Relaxed crystal structures

CsZnAs (P63/mmc), relaxed in r2SCAN:
{"group": "P6_3/mmc", "cell": {"a": 4.247, "c": 11.812}, "sites": [["Cs", "2a", 0, 0, 0], ["Zn", "2d", "1/3", "2/3", 0.75], ["As", "2c", "1/3", "2/3", 0.25]]}
